Relaxed crystal structures

Fe3Co2Ga3 (R3m), relaxed in r2SCAN:
{"group": "R3m", "cell": {"a": 4.09, "c": 20.059}, "sites": [["Fe", "3a", 0, 0, 0], ["Fe", "3a", 0, 0, 0.1249], ["Fe", "3a", 0, 0, 0.5022], ["Co", "3a", 0, 0, 0.2528], ["Co", "3a", 0, 0, 0.7484], ["Ga", "3a", 0, 0, 0.3797], ["Ga", "3a", 0, 0, 0.6262], ["Ga", "3a", 0, 0, 0.8717]]}

Fe3Co2In3 (R3m), relaxed in r2SCAN:
{"group": "R3m", "cell": {"a": 4.361, "c": 21.468}, "sites": [["Fe", "3a", 0, 0, 0], ["Fe", "3a", 0, 0, 0.1173], ["Fe", "3a", 0, 0, 0.4906], ["Co", "3a", 0, 0, 0.2366], ["Co", "3a", 0, 0, 0.7407], ["In", "3a", 0, 0, 0.3698], ["In", "3a", 0, 0, 0.6163], ["In", "3a", 0, 0, 0.8631]]}

Co2Ru3Ga3 (R3m), relaxed in r2SCAN:
{"group": "R3m", "cell": {"a": 4.205, "c": 20.532}, "sites": [["Ru", "3a", 0, 0, 0], ["Ru", "3a", 0, 0, 0.1261], ["Ru", "3a", 0, 0, 0.5017], ["Co", "3a", 0, 0, 0.2511], ["Co", "3a", 0, 0, 0.7495], ["Ga", "3a", 0, 0, 0.3773], ["Ga", "3a", 0, 0, 0.6254], ["Ga", "3a", 0, 0, 0.8739]]}
